Relaxed point defects in Ge2MgLi4TeSe6 (Cc)

Each is one defect in a periodic cell, named by the atoms that it adds and removes. Nearby atoms may have rearranged, and its site needn't be the most stable one. Unless it was free, the lattice is the bulk crystal's, which may come from another functional.

Ge in place of one Se atom (Ge9Li16Mg4Se23Te4, charge -1, atomic moments summing to 0.4 μB), loosely relaxed in r2SCAN:
56
Lattice="-9.0818 3.5973 -0.0232 0.6221 0 -10.7072 -9.0818 -10.7918 -0.0232" pbc="T T T"
Ge -8.544 -2.357 -10.712
Se -5.303 -6.081 -10.554
Li -10.662 -6.072 -10.256
Se -5.2 1.085 -10.279
Ge -4.569 -1.134 -9.956
Se -10.416 -8.588 -9.877
Ge -13.467 -4.537 -9.727
Se -10.448 -1.383 -9.703
Li -9.918 1.149 -9.252
Te -15.655 -6.082 -9.067
Te -6.617 -2.451 -8.905
Li -6.084 -5.207 -8.399
Se -2.924 -1.385 -8.265
Li -6.063 2.115 -8.16
Se -10.885 -5.3 -7.934
Mg -2.2 1.018 -7.72
Ge -8.554 -5.913 -7.459
Mg -11.054 -2.754 -7.546
Se -8.232 1.198 -7.291
Li -7.427 -8.387 -6.741
Se -4.128 -5.006 -6.697
Se -13.187 -8.409 -6.59
Li -7.453 -1.064 -6.544
Li -3.599 -2.497 -6.073
Se -9.416 -9.764 -5.92
Li -12.401 -5.973 -5.943
Se -9.343 -2.454 -5.661
Ge -8.873 2.386 -5.404
Ge -8.839 -4.777 -5.311
Se -14.525 -4.658 -5.093
Se -5.459 -1.072 -5.017
Ge -4.87 -6.023 -4.686
Ge -4.842 1.147 -4.681
Se -10.731 1.319 -4.406
Se -10.628 -5.902 -4.157
Li -10.211 -8.407 -3.872
Li -10.189 -1.108 -3.749
Te -6.869 2.479 -3.669
Te -6.839 -4.726 -3.562
Se -12.351 -2.102 -2.976
Se -12.35 -9.389 -2.949
Li -15.244 -5.588 -2.805
Li -6.341 -2.008 -2.824
Mg -11.629 -4.456 -2.331
Mg -2.505 -0.963 -2.297
Se -8.492 -8.557 -2.025
Se -8.496 -1.124 -1.858
Li -7.822 -6.224 -1.372
Li -7.688 1.131 -1.25
Se -4.453 -2.291 -1.174
Se -13.392 -5.843 -1.082
Li -13.082 -8.387 -0.745
Li -3.992 -4.788 -0.652
Se -9.611 -4.547 -0.706
Se -9.692 2.482 -0.58
Ge -9.122 -9.66 -0.074

Ge in place of one Se atom (Ge9Li16Mg4Se23Te4, charge -3, atomic moments summing to 0.6 μB), loosely relaxed in r2SCAN:
56
Lattice="-9.0818 3.5973 -0.0232 0.6221 0 -10.7072 -9.0818 -10.7918 -0.0232" pbc="T T T"
Se -5.422 -6.127 -10.623
Ge -8.541 -2.257 -10.623
Se -5.129 1.105 -10.268
Li -10.606 -6.027 -10.235
Se -10.428 -8.544 -10.112
Ge -4.465 -1.093 -9.832
Ge -13.528 -4.519 -9.732
Se -10.644 -1.305 -9.634
Te -15.66 -6.183 -9.2
Li -9.888 1.126 -9.131
Te -6.418 -2.414 -8.752
Li -6.114 -5.199 -8.456
Se -2.744 -1.148 -8.18
Li -6.155 1.994 -8.145
Se -11.048 -5.358 -7.898
Mg -11.222 -9.427 -7.805
Mg -11.11 -2.78 -7.587
Ge -8.774 -6.193 -7.416
Se -8.28 1.186 -7.194
Li -16.118 -5.248 -6.707
Se -4.163 -5.065 -6.699
Se -13.306 -8.429 -6.573
Li -7.445 -1.028 -6.494
Se -9.36 -8.343 -6.357
Li -3.549 -2.498 -6.104
Li -12.413 -6.085 -5.87
Se -9.327 -2.576 -5.743
Ge -9.055 2.649 -5.408
Ge -8.937 -4.899 -5.293
Se -14.413 -4.74 -4.984
Se -5.439 -1.133 -4.983
Ge -4.857 -6.06 -4.653
Ge -4.858 1.101 -4.619
Se -10.768 1.145 -4.403
Li -10.171 -8.253 -3.96
Se -10.742 -5.811 -4.023
Li -10.145 -1.184 -3.783
Te -6.899 -4.802 -3.561
Te -6.824 2.414 -3.595
Se -3.088 1.282 -3.038
Se -12.357 -2.055 -2.928
Li -15.162 -5.769 -2.788
Li -6.36 -2.056 -2.79
Mg -2.498 -1.139 -2.368
Mg -11.592 -4.348 -2.175
Se -8.439 -8.697 -2.141
Se -8.487 -1.107 -1.906
Li -7.947 -6.332 -1.453
Li -7.636 1.108 -1.257
Se -4.465 -2.273 -1.095
Li -13.093 -8.423 -0.96
Se -13.351 -5.825 -1.045
Li -4.079 -4.774 -0.592
Se -9.575 -4.545 -0.639
Se -9.714 2.399 -0.578
Ge -9.164 -9.731 -0.175

Ge in place of one Te atom (Ge9Li16Mg4Se24Te3, charge -2), loosely relaxed in r2SCAN:
56
Lattice="-9.0818 3.5973 -0.0232 0.6221 0 -10.7072 -9.0818 -10.7918 -0.0232" pbc="T T T"
Ge -8.38 -9.625 -10.706
Ge -8.452 -2.32 -10.728
Se -5.186 -6.182 -10.327
Ge -4.518 -0.865 -10.316
Se -5.557 2.403 -10.056
Ge -13.755 -4.885 -10.049
Se -10.327 -8.486 -9.769
Se -10.37 -1.277 -9.794
Li -9.856 -6.005 -9.303
Li -9.993 1.271 -9.276
Ge -15.554 -6.354 -9.098
Te -6.51 -2.337 -9.018
Se -11.972 -5.025 -8.387
Li -6.038 -5.078 -8.255
Se -3.009 -1.314 -8.342
Li -5.932 1.493 -7.86
Mg -11.278 -2.663 -7.792
Mg -2.146 0.983 -7.716
Se -8.152 -6.129 -7.337
Se -8.305 1.126 -7.287
Li -7.355 -8.508 -6.727
Se -4.093 -4.852 -6.62
Li -7.492 -1.165 -6.637
Se -13.157 -8.477 -6.476
Li -12.612 -5.953 -6.133
Li -3.576 -2.327 -6.105
Se -9.402 -9.807 -5.868
Se -9.398 -2.69 -5.944
Ge -8.814 -4.935 -5.458
Ge -8.88 2.33 -5.392
Se -14.52 -4.668 -5.087
Se -5.52 -1.054 -5.025
Ge -13.89 -2.454 -4.732
Ge -4.872 1.142 -4.563
Se -10.668 -5.977 -4.421
Se -10.724 1.221 -4.424
Li -10.061 -1.215 -3.866
Li -10.28 -8.495 -3.8
Te -6.87 -4.76 -3.668
Te -6.937 2.464 -3.586
Se -12.255 -2.184 -3.026
Li -15.405 -5.57 -2.881
Li -6.272 -2.064 -2.831
Se -3.345 1.309 -2.763
Mg -11.477 -4.544 -2.384
Mg -2.567 -1.119 -2.323
Se -8.548 -8.411 -1.991
Se -8.403 -1.07 -1.885
Se -13.427 -5.802 -1.363
Li -7.693 -6.179 -1.26
Se -4.39 -2.547 -1.284
Li -7.733 1.271 -1.009
Li -12.996 -1.342 -0.71
Li -13.029 -8.157 -0.574
Se -9.589 -4.563 -0.61
Se -9.796 2.585 -0.605

Ge in place of one Te atom (Ge9Li16Mg4Se24Te3, charge -1, atomic moments summing to 0.5 μB), loosely relaxed in r2SCAN:
56
Lattice="-9.0818 3.5973 -0.0232 0.6221 0 -10.7072 -9.0818 -10.7918 -0.0232" pbc="T T T"
Ge -8.444 -2.312 -10.697
Se -5.184 -6.155 -10.315
Ge -4.49 -0.876 -10.284
Ge -13.643 -4.795 -10.056
Se -5.577 2.365 -10.143
Se -10.371 -1.29 -9.769
Se -10.382 -8.461 -9.729
Ge -15.516 -6.357 -9.494
Li -9.848 -5.962 -9.312
Li -9.988 1.226 -9.22
Te -6.492 -2.331 -9
Se -11.973 -5.027 -8.353
Se -2.998 -1.361 -8.314
Li -6.045 -5.053 -8.223
Li -5.93 1.436 -7.922
Mg -11.251 -2.648 -7.745
Mg -2.169 0.933 -7.683
Se -8.174 -6.093 -7.339
Se -8.278 1.089 -7.275
Li -7.388 -8.369 -6.604
Se -4.093 -4.866 -6.607
Li -7.456 -1.194 -6.599
Se -13.187 -8.493 -6.512
Li -12.609 -5.993 -6.093
Li -3.571 -2.361 -6.081
Se -9.357 -9.824 -5.923
Se -9.384 -2.684 -5.91
Ge -8.811 -4.925 -5.433
Ge -8.856 2.314 -5.395
Se -14.513 -4.682 -5.066
Se -5.495 -1.073 -4.984
Ge -13.878 -2.461 -4.718
Ge -4.877 1.135 -4.575
Se -10.657 -5.992 -4.403
Se -10.705 1.222 -4.425
Li -10.255 -8.511 -3.863
Li -10.061 -1.212 -3.849
Te -6.857 -4.774 -3.653
Te -6.924 2.47 -3.597
Se -12.252 -2.181 -3.011
Li -15.407 -5.582 -2.872
Li -6.294 -2.061 -2.796
Se -3.319 1.338 -2.804
Mg -11.431 -4.523 -2.387
Mg -2.629 -1.113 -2.373
Se -8.566 -8.406 -1.959
Se -8.42 -1.074 -1.868
Li -7.695 -6.153 -1.255
Se -13.406 -5.774 -1.35
Se -4.403 -2.546 -1.263
Li -7.816 1.274 -1.086
Li -12.968 -1.32 -0.7
Li -13.017 -8.165 -0.626
Se -9.575 -4.556 -0.591
Se -9.882 2.575 -0.589
Ge -9.193 -9.627 -0.049

Ge in place of one Li atom (Ge9Li15Mg4Se24Te4, charge +3), loosely relaxed in r2SCAN:
56
Lattice="-9.0818 3.5973 -0.0232 0.6221 0 -10.7072 -9.0818 -10.7918 -0.0232" pbc="T T T"
Ge -8.393 -2.31 -10.708
Ge -8.568 -9.484 -10.615
Se -5.316 -6.078 -10.466
Se -5.166 1.042 -10.318
Ge -13.694 -4.819 -10.073
Ge -4.471 -1.147 -10.003
Se -10.357 -1.392 -9.805
Se -10.438 -8.424 -9.745
Li -9.811 1.235 -9.45
Li -9.961 -6.016 -9.126
Te -15.676 -6.046 -8.934
Te -6.503 -2.481 -8.94
Se -12.065 -4.813 -8.38
Se -2.827 -1.474 -8.344
Li -6.123 -5.148 -8.118
Li -6.069 1.873 -8.141
Mg -2.207 0.927 -7.668
Mg -11.226 -2.489 -7.601
Se -8.304 1.082 -7.339
Se -8.262 -6.056 -7.238
Se -13.206 -8.455 -6.647
Li -7.362 -1.082 -6.569
Li -7.431 -8.301 -6.524
Se -4.204 -4.848 -6.489
Li -12.656 -6.007 -6.131
Se -9.347 -9.846 -5.978
Li -3.501 -2.348 -6.032
Se -9.33 -2.593 -5.836
Ge -8.973 -4.858 -5.409
Ge -8.87 2.294 -5.445
Se -14.542 -4.723 -4.998
Se -5.394 -1.051 -5.021
Ge -4.837 1.188 -4.689
Ge -13.86 -2.556 -4.633
Se -10.728 -5.987 -4.376
Se -10.691 1.252 -4.37
Li -10.234 -8.461 -4.066
Li -10.196 -1.192 -3.857
Te -6.919 2.408 -3.67
Te -6.908 -4.711 -3.559
Se -12.323 -9.286 -2.983
Li -15.389 -5.757 -2.906
Se -12.286 -2.25 -2.913
Li -6.237 -1.78 -2.787
Mg -11.624 -4.652 -2.384
Mg -2.539 -0.888 -2.422
Se -8.465 -8.227 -1.913
Se -8.505 -1.201 -1.937
Ge -7.717 -6.039 -1.389
Li -7.672 1.09 -1.253
Se -13.533 -5.972 -1.23
Se -4.378 -2.3 -1.225
Li -12.924 -1.116 -0.753
Se -9.588 2.784 -0.775
Li -13.021 -8.478 -0.702
Se -9.575 -4.742 -0.54

Ge in place of one Li atom (Ge9Li15Mg4Se24Te4, charge +1), loosely relaxed in r2SCAN:
56
Lattice="-9.0818 3.5973 -0.0232 0.6221 0 -10.7072 -9.0818 -10.7918 -0.0232" pbc="T T T"
Ge -8.587 -9.699 -10.626
Se -5.303 -6.185 -10.395
Se -5.199 1.04 -10.354
Ge -13.688 -4.841 -10.057
Ge -4.525 -1.15 -9.981
Se -10.412 -1.334 -9.841
Se -10.416 -8.525 -9.738
Li -9.94 -6.063 -9.198
Li -9.915 1.156 -9.197
Te -6.57 -2.475 -8.968
Te -15.669 -6.145 -8.943
Se -12.066 -4.996 -8.343
Se -2.932 -1.399 -8.254
Li -6.071 -5.172 -8.167
Li -5.974 1.933 -8.143
Mg -11.243 -2.637 -7.775
Mg -2.195 0.976 -7.626
Se -8.249 -6.046 -7.321
Se -8.206 1.165 -7.293
Se -4.057 -4.861 -6.675
Se -13.161 -8.382 -6.574
Li -7.412 -8.288 -6.585
Li -7.419 -1.097 -6.57
Li -12.591 -5.934 -5.957
Se -9.418 -2.57 -5.971
Li -3.587 -2.398 -6.003
Se -9.35 -9.798 -5.917
Ge -8.806 -4.778 -5.463
Ge -8.835 2.349 -5.401
Se -14.563 -4.596 -4.999
Se -5.452 -1.004 -4.985
Ge -4.795 -5.989 -4.727
Ge -4.823 1.212 -4.653
Se -10.68 1.274 -4.39
Se -10.54 -5.919 -4.305
Te -6.679 -4.302 -3.972
Li -10.16 -8.447 -3.909
Li -10.189 -1.206 -3.934
Te -6.888 2.479 -3.62
Se -12.308 -2.159 -2.983
Se -12.293 -9.365 -2.941
Li -15.377 -5.663 -2.883
Li -6.234 -1.675 -2.729
Mg -11.58 -4.547 -2.368
Mg -2.511 -0.98 -2.338
Se -8.534 -1.218 -1.973
Se -8.519 -8.539 -1.856
Ge -7.738 -6.092 -1.594
Se -13.493 -5.952 -1.252
Li -7.766 1.074 -1.258
Se -4.427 -2.342 -1.182
Li -13.002 -8.454 -0.69
Li -13.046 -1.226 -0.747
Se -9.698 -4.652 -0.496
Se -9.743 2.493 -0.527
Ge -9.111 -2.353 -0.045

Ge in place of one Li atom (Ge9Li15Mg4Se24Te4, charge +2, atomic moments summing to 0.7 μB), relaxed in r2SCAN:
56
Lattice="-9.0818 3.5973 -0.0232 0.6221 0 -10.7072 -9.0818 -10.7918 -0.0232" pbc="T T T"
Ge -8.461 -2.328 -10.722
Ge -8.556 -9.549 -10.645
Se -5.242 -6.137 -10.367
Se -5.177 1.042 -10.336
Ge -13.66 -4.831 -10.029
Ge -4.5 -1.151 -10.004
Se -10.422 -8.465 -9.759
Se -10.377 -1.32 -9.797
Li -9.837 1.236 -9.366
Li -9.948 -6.045 -9.145
Te -6.535 -2.491 -8.966
Te -15.669 -6.083 -8.94
Se -12.039 -4.914 -8.323
Se -2.869 -1.449 -8.322
Li -6.049 1.912 -8.154
Li -6.089 -5.167 -8.13
Mg -11.233 -2.55 -7.677
Mg -2.205 0.943 -7.674
Se -8.249 -6.06 -7.28
Se -8.268 1.107 -7.32
Se -13.194 -8.441 -6.627
Se -4.134 -4.848 -6.573
Li -7.378 -1.101 -6.586
Li -7.429 -8.305 -6.546
Se -9.36 -9.834 -5.958
Li -12.638 -5.997 -6.046
Li -3.523 -2.366 -6.027
Se -9.364 -2.578 -5.898
Ge -8.903 -4.826 -5.442
Ge -8.857 2.311 -5.429
Se -14.551 -4.675 -4.999
Se -5.417 -1.044 -5.018
Ge -13.876 -2.484 -4.693
Ge -4.835 1.186 -4.681
Se -10.657 -5.951 -4.355
Se -10.687 1.255 -4.378
Li -10.204 -8.443 -4.01
Li -10.198 -1.207 -3.881
Te -6.823 -4.576 -3.745
Te -6.906 2.433 -3.653
Se -12.311 -9.325 -2.977
Li -15.386 -5.707 -2.884
Se -12.315 -2.208 -2.943
Li -6.257 -1.796 -2.796
Mg -11.624 -4.603 -2.382
Mg -2.523 -0.928 -2.387
Se -8.481 -8.318 -1.898
Se -8.523 -1.213 -1.948
Ge -7.717 -6.008 -1.39
Li -7.7 1.073 -1.262
Se -13.518 -5.963 -1.221
Se -4.406 -2.316 -1.221
Li -13.012 -8.464 -0.708
Li -12.964 -1.155 -0.732
Se -9.633 2.674 -0.686
Se -9.712 -4.661 -0.486

Ge in place of one Mg atom (Ge9Li16Mg3Se24Te4, charge +2), relaxed in r2SCAN:
56
Lattice="-9.0818 3.5973 -0.0232 0.6221 0 -10.7072 -9.0818 -10.7918 -0.0232" pbc="T T T"
Ge -8.498 -2.479 -10.669
Se -5.19 -6.06 -10.417
Se -5.184 1.041 -10.352
Ge -13.688 -4.663 -10.088
Ge -4.531 -1.151 -10.005
Se -10.401 -8.476 -9.765
Se -10.459 -1.385 -9.597
Li -9.874 -6.032 -9.304
Li -9.864 1.313 -9.219
Te -15.626 -6.046 -9
Te -6.552 -2.498 -8.928
Li -6.036 -5.211 -8.253
Se -11.962 -4.849 -8.27
Se -2.94 -1.436 -8.282
Li -6.025 1.993 -8.193
Ge -11.241 -2.649 -7.697
Mg -2.182 0.957 -7.697
Se -8.206 -6.129 -7.388
Se -8.228 1.187 -7.307
Se -3.963 -4.968 -6.684
Li -7.365 -1.021 -6.658
Se -13.196 -8.468 -6.63
Li -7.423 -8.377 -6.597
Se -9.453 -2.667 -6.071
Li -12.625 -6.06 -5.985
Li -3.539 -2.281 -5.968
Se -9.39 -9.803 -5.929
Ge -8.849 -4.992 -5.503
Ge -8.843 2.364 -5.403
Se -14.553 -4.733 -5.006
Se -5.512 -1.048 -4.965
Ge -13.897 -2.552 -4.696
Ge -4.854 1.179 -4.668
Se -10.639 -5.984 -4.381
Se -10.673 1.274 -4.365
Li -10.157 -8.501 -3.882
Te -6.801 -4.576 -3.886
Li -10.217 -1.183 -3.933
Te -6.89 2.475 -3.631
Se -12.329 -9.359 -2.967
Se -12.304 -2.209 -3.002
Li -15.395 -5.656 -2.788
Li -6.416 -1.706 -2.703
Mg -11.543 -4.588 -2.357
Mg -2.498 -0.945 -2.318
Se -8.498 -8.356 -1.953
Se -8.759 -1.098 -1.785
Li -7.674 -6.059 -1.414
Se -13.45 -5.915 -1.164
Se -4.457 -2.326 -1.225
Li -7.748 1.158 -1.224
Li -12.992 -8.454 -0.693
Li -13.005 -1.184 -0.737
Se -9.648 -4.664 -0.577
Se -9.685 2.633 -0.556
Ge -9.154 -9.515 -0.056

Mg in place of one Li atom (Ge16Li31Mg9Se48Te8, charge +1), relaxed in r2SCAN:
112
Lattice="0.6221 7.1946 -10.7072 0.6221 -7.1946 -10.7072 -18.1637 0 -0.0464" pbc="T T T"
Te -15.042 1.106 -19.702
Se -2.298 -1.397 -19.006
Li -14.481 -1.61 -18.915
Mg -1.55 0.985 -18.397
Se -7.551 1.169 -18.009
Se -12.587 -1.249 -17.294
Li -6.789 -1.14 -17.325
Se -3.483 2.347 -17.279
Li -15.885 2.502 -17.33
Li -2.94 -2.382 -16.727
Li -12.048 1.199 -16.712
Se -8.759 -2.601 -16.646
Se 0.332 0.994 -16.614
Ge 0.861 -1.245 -16.095
Ge -8.23 2.374 -16.102
Se -4.858 -1.055 -15.722
Se -13.932 2.547 -15.734
Ge -13.326 -2.436 -15.379
Ge -4.21 1.15 -15.375
Se -0.976 -2.336 -15.079
Se -10.053 1.256 -15.109
Li -9.561 -1.245 -14.613
Li -0.474 2.37 -14.588
Te -6.245 -4.695 -14.358
Te -15.348 -1.108 -14.354
Te -6.255 2.463 -14.365
Se -11.693 -2.188 -13.668
Se -11.688 5.006 -13.682
Se -2.614 1.404 -13.648
Li -14.794 1.605 -13.564
Li -5.691 -1.99 -13.542
Li -5.702 5.197 -13.549
Mg -10.976 -4.578 -13.102
Mg -10.978 2.619 -13.075
Mg -1.863 -0.982 -13.044
Se -16.969 -4.759 -12.677
Se -16.986 2.436 -12.677
Se -7.914 -1.215 -12.644
Li -7.052 -6.086 -12.018
Li -16.194 -2.484 -11.987
Li -7.126 1.085 -11.979
Li -16.193 4.702 -11.984
Se -12.862 -5.945 -11.931
Se -3.798 -2.339 -11.925
Se -12.888 1.258 -11.948
Se -3.804 4.855 -11.931
Li -3.251 -4.811 -11.378
Li -12.349 -1.209 -11.408
Li -3.26 2.381 -11.371
Li -12.377 5.957 -11.427
Se -9.059 -4.622 -11.283
Se 0.016 -0.992 -11.256
Se -9.079 2.625 -11.292
Se 0.014 6.204 -11.257
Ge -8.482 4.843 -10.782
Ge 0.551 -5.948 -10.748
Ge -8.516 -2.353 -10.718
Ge 0.548 1.247 -10.74
Se -5.164 -6.138 -10.371
Se -14.241 -2.537 -10.372
Se -5.18 1.054 -10.376
Se -14.246 4.653 -10.375
Ge -13.667 -4.759 -10.054
Ge -4.53 -1.149 -10.02
Ge -13.633 2.436 -10.033
Ge -4.527 6.042 -10.022
Se -10.378 -1.272 -9.753
Se -10.387 5.909 -9.765
Se -1.285 -4.861 -9.73
Se -1.291 2.336 -9.73
Li -9.87 1.234 -9.261
Mg -9.893 -5.981 -9.239
Li -0.785 -2.367 -9.234
Li -0.783 4.823 -9.232
Te -6.557 -2.477 -8.969
Te -15.659 1.117 -9.008
Te -6.56 4.712 -8.992
Se -12.04 -4.96 -8.281
Se -2.921 -1.398 -8.298
Se -12 2.194 -8.325
Li -5.968 -5.183 -8.209
Li -15.118 -1.586 -8.207
Li -6.012 1.981 -8.191
Mg -11.286 -2.552 -7.683
Mg -2.174 0.988 -7.69
Mg -11.299 4.568 -7.677
Se -17.299 -2.431 -7.321
Se -8.216 1.164 -7.311
Se -17.292 4.761 -7.322
Se -13.221 -1.234 -6.585
Li -7.398 -1.088 -6.611
Se -4.112 2.344 -6.58
Li -16.496 2.494 -6.628
Li -3.562 -2.373 -6.017
Li -12.647 1.23 -6.043
Se -9.364 -2.595 -5.948
Se -0.29 0.998 -5.904
Ge 0.237 -1.241 -5.385
Ge -8.83 2.356 -5.419
Se -5.472 -1.056 -5.002
Se -14.548 2.541 -5.014
Ge -13.953 -2.43 -4.675
Ge -4.838 1.156 -4.669
Se -1.599 -2.334 -4.372
Se -10.669 1.264 -4.399
Li -10.185 -1.227 -3.917
Li -1.092 2.369 -3.878
Te -15.974 -1.113 -3.642
Se -3.231 1.402 -2.942
Li -15.405 1.588 -2.855
Mg -2.49 -0.984 -2.341
Se -8.526 -1.144 -1.963

Li in place of one Mg atom (Ge16Li33Mg7Se48Te8, charge -1), relaxed in r2SCAN:
112
Lattice="0.6221 7.1946 -10.7072 0.6221 -7.1946 -10.7072 -18.1637 0 -0.0464" pbc="T T T"
Te -15.041 1.135 -19.72
Se -2.302 -1.404 -19.001
Li -14.482 -1.573 -18.911
Li -1.569 0.97 -18.393
Se -7.581 1.182 -17.998
Se -12.568 -1.249 -17.293
Li -6.78 -1.097 -17.323
Se -3.476 2.348 -17.26
Li -15.903 2.488 -17.332
Li -12.029 1.228 -16.754
Li -2.942 -2.313 -16.734
Se -8.748 -2.597 -16.635
Se 0.313 1.02 -16.625
Ge 0.854 -1.171 -16.103
Ge -8.203 2.364 -16.094
Se -4.863 -1.027 -15.692
Se -13.933 2.553 -15.736
Ge -13.316 -2.428 -15.377
Ge -4.215 1.196 -15.386
Se -0.962 -2.319 -15.081
Se -10.061 1.268 -15.104
Li -9.549 -1.221 -14.605
Li -0.484 2.356 -14.602
Te -15.335 -1.112 -14.354
Te -6.255 -4.709 -14.331
Te -6.268 2.486 -14.319
Se -11.678 -2.194 -13.668
Se -11.687 5.004 -13.67
Se -2.62 1.411 -13.628
Li -14.791 1.595 -13.572
Li -5.693 -1.985 -13.533
Li -5.707 5.205 -13.549
Mg -10.947 -4.575 -13.061
Mg -1.87 -0.973 -13.059
Mg -10.948 2.618 -13.066
Se -16.947 -4.753 -12.705
Se -16.978 2.439 -12.678
Se -7.893 -1.158 -12.647
Li -7.099 -6.097 -11.962
Li -16.19 -2.484 -11.989
Li -7.103 1.116 -11.961
Li -16.188 4.713 -11.987
Se -12.873 -5.928 -11.942
Se -3.794 -2.335 -11.912
Se -12.884 1.268 -11.946
Se -3.807 4.866 -11.943
Li -12.336 -1.211 -11.4
Li -3.253 2.404 -11.364
Li -12.339 5.986 -11.399
Li -3.229 -4.817 -11.337
Se -9.055 -4.586 -11.281
Se 0.012 -0.981 -11.252
Se -9.068 2.609 -11.279
Se 0.041 6.232 -11.277
Ge 0.52 -5.894 -10.754
Ge -8.515 -2.349 -10.754
Ge -8.514 4.847 -10.753
Ge 0.549 1.257 -10.738
Se -5.167 -6.145 -10.371
Se -14.238 -2.53 -10.379
Se -14.242 4.666 -10.373
Se -5.163 1.064 -10.347
Ge -13.635 -4.752 -10.025
Ge -4.529 -1.149 -10.003
Ge -13.62 2.451 -10.03
Ge -4.494 6.042 -9.994
Se -10.371 5.937 -9.75
Se -1.273 -4.861 -9.707
Se -10.365 -1.258 -9.745
Se -1.271 2.371 -9.719
Li -9.862 1.236 -9.252
Li -9.859 -5.96 -9.25
Li -0.791 -2.391 -9.238
Li -0.785 4.897 -9.222
Te -6.558 -2.491 -8.98
Te -15.651 1.132 -9.003
Te -6.561 4.718 -8.991
Se -11.994 -4.989 -8.319
Se -2.909 -1.374 -8.285
Se -11.994 2.206 -8.315
Li -5.964 -5.229 -8.162
Li -15.095 -1.587 -8.211
Li -6.008 2.02 -8.179
Mg -11.259 -2.608 -7.707
Mg -2.185 1.021 -7.69
Mg -11.262 4.596 -7.708
Se -17.287 -2.415 -7.321
Se -8.205 1.17 -7.296
Se -17.288 4.78 -7.309
Se -13.19 -1.246 -6.591
Li -7.407 -1.104 -6.612
Se -4.111 2.372 -6.552
Li -16.5 2.517 -6.624
Li -3.57 -2.4 -6.021
Li -12.643 1.226 -6.043
Se -9.372 -2.595 -5.929
Se -0.294 1.01 -5.906
Ge 0.236 -1.23 -5.385
Ge -8.829 2.362 -5.402
Se -5.464 -1.043 -5.01
Se -14.541 2.547 -5.029
Ge -13.933 -2.432 -4.679
Ge -4.837 1.166 -4.653
Se -1.595 -2.323 -4.369
Se -10.675 1.269 -4.394
Li -10.176 -1.225 -3.902
Li -1.09 2.393 -3.874
Te -15.958 -1.106 -3.658
Se -3.224 1.413 -2.931
Li -15.389 1.605 -2.862
Mg -2.486 -0.979 -2.32
Se -8.532 -1.164 -1.951
